Relaxed structures from a DFT study of the aqueous oxidation of the Ge-H bond of Ge(SiH3)(OH)2-H (a cluster model of SiGe) by HO2⁻; 3 further explicit waters

They can include metastable forms and fragments. Learned potentials proposed many of the starting structures.

The reactants' complex (1 Ge, 13 H, 7 O and 1 Si atoms, charge -1, singlet), relaxed in B3LYP-D4 in a continuum of water:
22
pbc="F F F"
O -1.534 1.009 -0.668
Ge -1.431 0.933 1.149
O 0.131 1.723 1.603
Si -1.498 -1.349 1.889
H -2.496 1.916 1.659
O 2.08 -0.366 -2.189
O 1.562 -1.206 -1.105
O -0.931 -1.428 -1.6
O 2.212 0.09 1.014
O 0.769 2.042 -1.749
H -1.373 0.108 -1.069
H 0.904 1.128 1.408
H -0.266 -2.051 1.456
H -2.694 -2.025 1.329
H -1.577 -1.358 3.372
H 0.088 -1.367 -1.426
H -1.03 -1.529 -2.558
H 1.628 0.5 -2.038
H 1.952 -0.455 0.18
H 2.354 -0.564 1.713
H 1.231 2.504 -1.033
H -0.082 1.744 -1.338

The products' complex (1 Ge, 13 H, 7 O and 1 Si atoms, charge -1, singlet), relaxed in B3LYP-D4 in a continuum of water:
22
pbc="F F F"
O 0.872 1.797 0.037
Ge 1.168 0.048 0.445
O -0.253 -0.719 1.083
Si 3.165 -0.009 1.771
H 2.24 -0.394 -1.639
O -1.778 -2.231 -0.428
O 1.461 -0.76 -1.19
O -2.408 0.764 1.19
O -0.964 -0.613 -2.536
O -1.627 1.799 -1.27
H 0.022 1.894 -0.455
H -1.179 -1.67 0.165
H 3.491 -1.422 2.089
H 4.289 0.603 1.019
H 2.94 0.743 3.03
H -0.036 -0.628 -2.206
H -2.297 1.432 1.883
H -1.555 0.217 1.207
H -1.446 0.973 -1.778
H -1.41 -1.223 -1.902
H -2.674 -2.082 -0.09
H -2.022 1.481 -0.424

An intermediate (1 Ge, 13 H, 7 O and 1 Si atoms, charge -1, singlet), relaxed in B3LYP-D4 in a continuum of water:
22
pbc="F F F"
O 1.048 0.265 -1.658
Ge 0.312 1.288 -0.296
O 0.659 2.94 -1.224
Si -2.07 1.575 -0.358
H 1.295 1.539 0.873
O 0.048 -0.521 0.721
O -1.029 -1.315 0.154
O -0.851 0.014 3.2
O 2.1 -2.25 0.799
O 0.743 -2.409 -1.72
H 1.195 0.831 -2.432
H 1.608 3.135 -1.235
H -2.728 1.052 0.865
H -2.649 0.895 -1.547
H -2.401 3.022 -0.471
H -0.561 -1.813 -0.56
H -0.521 -0.18 2.281
H -1.688 0.481 3.059
H 1.912 -2.898 1.494
H 1.355 -1.588 0.853
H 1.325 -2.628 -0.964
H 0.899 -1.436 -1.837
